Relaxed structures: Fm-3m TiN(100) on Pnma YF3(010)

6 cells of TiN(100) on 2 of YF3(010), with [001] along [001]; the film is strained by +2.5% and +0.3% in the plane and −0.3% along its normal. The learned potential PET-MAD placed the film on the substrate, for up to three pairs of terminations. DFT then relaxed up to 6 Å on each side of the interface, with the rest of the substrate held and the rest of the film rigid, and the same atoms of each slab alone.

The interface (72 F, 36 N, 36 Ti and 24 Y atoms), relaxed in r2SCAN+rVV10:
168
Lattice="4.3396 0 0 0 12.7395 0 0 0 46.08" pbc="T T F"
F 3.741 1.006 6.847
F 2.769 4.191 6.847
F 3.741 7.376 6.847
F 2.769 10.561 6.847
F 1.725 0.131 8.072
Y 2.512 2.375 8.116
F 0.448 3.318 8.072
Y 3.999 5.559 8.115
F 1.725 6.501 8.072
Y 2.512 8.745 8.116
F 0.448 9.688 8.072
Y 3.999 11.929 8.115
F 3.79 1.052 9.432
F 2.72 4.237 9.433
F 3.79 7.422 9.432
F 2.72 10.607 9.433
F 1.651 2.14 10.267
F 0.52 5.327 10.267
F 1.651 8.51 10.267
F 0.52 11.697 10.267
Y 0.273 0.836 11.559
F 3.97 3.051 11.567
Y 1.893 4.021 11.559
F 2.541 6.234 11.568
Y 0.273 7.206 11.559
F 3.97 9.421 11.567
Y 1.893 10.391 11.559
F 2.541 12.603 11.568
F 1.659 2.127 12.847
F 0.511 5.311 12.847
F 1.659 8.496 12.847
F 0.511 11.681 12.847
F 3.829 1.058 13.709
F 2.68 4.243 13.709
F 3.829 7.428 13.709
F 2.68 10.613 13.709
F 1.801 0.134 14.987
Y 2.441 2.351 14.987
F 0.369 3.319 14.987
Y 4.068 5.535 14.987
F 1.801 6.504 14.987
Y 2.441 8.72 14.987
F 0.369 9.689 14.987
Y 4.068 11.905 14.987
F 3.829 1.058 16.264
F 2.68 4.243 16.264
F 3.829 7.428 16.264
F 2.68 10.613 16.264
F 1.659 2.127 17.127
F 0.511 5.311 17.127
F 1.659 8.496 17.127
F 0.511 11.681 17.127
Y 0.272 0.834 18.404
F 3.97 3.051 18.404
Y 1.898 4.019 18.404
F 2.539 6.236 18.404
Y 0.272 7.204 18.404
F 3.97 9.42 18.404
Y 1.898 10.389 18.404
F 2.539 12.605 18.404
F 1.659 2.127 19.682
F 0.511 5.311 19.682
F 1.659 8.496 19.682
F 0.511 11.681 19.682
F 3.829 1.058 20.544
F 2.68 4.243 20.544
F 3.829 7.428 20.544
F 2.68 10.613 20.544
F 1.826 0.114 21.836
Y 2.472 2.349 21.819
F 0.36 3.325 21.825
Y 4.04 5.553 21.805
F 1.766 6.532 21.804
Y 2.417 8.729 21.826
F 0.381 9.704 21.796
Y 4.082 11.903 21.842
F 3.883 1.03 23.096
F 2.619 4.279 23.055
F 3.731 7.45 23.148
F 2.769 10.557 23.176
F 1.689 2.143 23.928
F 0.428 5.343 23.914
F 1.513 8.536 23.954
F 0.631 11.667 23.999
F 3.902 2.985 25.13
Y 1.839 4.081 25.169
F 2.357 6.239 25.218
Y 0.457 0.852 25.25
Y 0.118 7.174 25.314
Y 1.893 10.304 25.298
F 2.768 12.674 25.288
F 3.957 9.479 25.522
F 0.081 5.234 26.369
F 1.695 8.256 26.41
F 1.601 2.444 26.513
F 0.921 11.775 26.552
N 3.83 7.468 28.494
N 3.791 3.157 28.617
N 1.678 5.301 28.572
N 1.609 9.617 28.641
N 1.58 1.039 28.703
Ti 1.62 3.131 28.737
Ti 3.843 5.283 28.672
Ti 1.654 7.493 28.69
N 3.723 11.7 28.684
Ti 3.743 1.059 28.84
Ti 3.786 9.601 28.786
Ti 1.565 11.711 28.772
N 1.619 3.198 30.732
Ti 1.649 5.32 30.709
N 3.811 5.321 30.688
N 1.636 7.441 30.693
Ti 3.808 7.426 30.714
N 3.782 9.56 30.74
Ti 1.592 1.068 30.811
N 3.767 1.075 30.774
Ti 3.788 3.216 30.761
Ti 1.616 9.569 30.771
N 1.592 11.688 30.763
Ti 3.753 11.683 30.802
Ti 3.78 1.076 32.844
Ti 1.617 3.207 32.821
N 1.624 5.324 32.842
Ti 3.795 5.324 32.801
Ti 1.622 7.438 32.797
N 3.793 7.44 32.84
Ti 3.786 9.559 32.823
Ti 1.606 11.685 32.843
N 1.609 1.077 32.886
N 3.787 3.202 32.864
N 1.614 9.559 32.866
N 3.778 11.688 32.885
N 3.787 1.073 34.931
N 1.617 3.197 34.931
N 3.787 5.32 34.931
N 1.617 7.443 34.931
N 3.787 9.566 34.931
N 1.617 11.69 34.931
Ti 1.614 1.074 34.958
Ti 3.784 3.198 34.958
Ti 1.614 5.321 34.958
Ti 3.784 7.444 34.958
Ti 1.614 9.567 34.958
Ti 3.784 11.69 34.958
N 1.617 1.072 37.05
Ti 3.786 1.072 37.03
Ti 1.616 3.195 37.03
N 3.787 3.195 37.05
N 1.617 5.318 37.05
Ti 3.786 5.319 37.03
Ti 1.616 7.442 37.03
N 3.787 7.442 37.05
N 1.617 9.565 37.05
Ti 3.786 9.565 37.03
Ti 1.616 11.688 37.03
N 3.787 11.688 37.05
Ti 1.618 1.071 39.017
Ti 3.788 3.195 39.017
Ti 1.618 5.318 39.017
Ti 3.788 7.441 39.017
Ti 1.618 9.564 39.017
Ti 3.788 11.688 39.017
N 3.789 1.074 39.185
N 1.619 3.197 39.185
N 3.789 5.32 39.185
N 1.619 7.443 39.185
N 3.789 9.566 39.185
N 1.619 11.69 39.185

The strained slab of Fm-3m TiN(100) alone (36 N and 36 Ti atoms), relaxed in r2SCAN+rVV10:
72
Lattice="4.3396 0 0 0 12.7395 0 0 0 24" pbc="T T F"
N 1.603 1.103 6.717
N 3.773 3.227 6.717
N 1.603 5.35 6.717
N 3.773 7.473 6.717
N 1.603 9.597 6.717
N 3.773 11.72 6.717
Ti 3.773 1.103 6.874
Ti 1.603 3.227 6.874
Ti 3.773 5.35 6.874
Ti 1.603 7.473 6.874
Ti 3.773 9.596 6.874
Ti 1.603 11.72 6.874
N 3.773 1.104 8.84
N 1.603 3.227 8.839
N 3.773 5.35 8.839
N 1.603 7.473 8.84
N 3.773 9.597 8.84
N 1.603 11.72 8.84
Ti 1.603 1.104 8.878
Ti 3.773 3.227 8.878
Ti 1.603 5.35 8.878
Ti 3.773 7.473 8.878
Ti 1.603 9.597 8.878
Ti 3.773 11.72 8.878
Ti 3.773 1.103 10.93
Ti 1.603 3.227 10.93
Ti 3.773 5.35 10.93
Ti 1.603 7.474 10.93
Ti 3.773 9.596 10.93
Ti 1.603 11.72 10.93
N 1.604 1.104 10.975
N 3.773 3.227 10.975
N 1.603 5.351 10.975
N 3.772 7.473 10.975
N 1.604 9.597 10.975
N 3.773 11.72 10.975
N 3.775 1.104 13.039
N 1.605 3.227 13.039
N 3.775 5.35 13.039
N 1.605 7.473 13.039
N 3.775 9.597 13.039
N 1.605 11.72 13.039
Ti 1.602 1.105 13.066
Ti 3.772 3.228 13.066
Ti 1.602 5.351 13.066
Ti 3.772 7.474 13.066
Ti 1.602 9.598 13.066
Ti 3.772 11.721 13.066
Ti 3.774 1.102 15.138
Ti 1.604 3.226 15.138
Ti 3.774 5.349 15.138
Ti 1.604 7.472 15.138
Ti 3.774 9.595 15.138
Ti 1.604 11.719 15.138
N 1.605 1.102 15.158
N 3.775 3.225 15.158
N 1.605 5.349 15.158
N 3.775 7.472 15.158
N 1.605 9.595 15.158
N 3.775 11.718 15.158
Ti 1.606 1.102 17.125
Ti 3.776 3.225 17.125
Ti 1.606 5.348 17.125
Ti 3.776 7.471 17.125
Ti 1.606 9.595 17.125
Ti 3.776 11.718 17.125
N 3.777 1.104 17.293
N 1.607 3.227 17.293
N 3.777 5.35 17.293
N 1.607 7.474 17.293
N 3.777 9.597 17.293
N 1.607 11.72 17.293
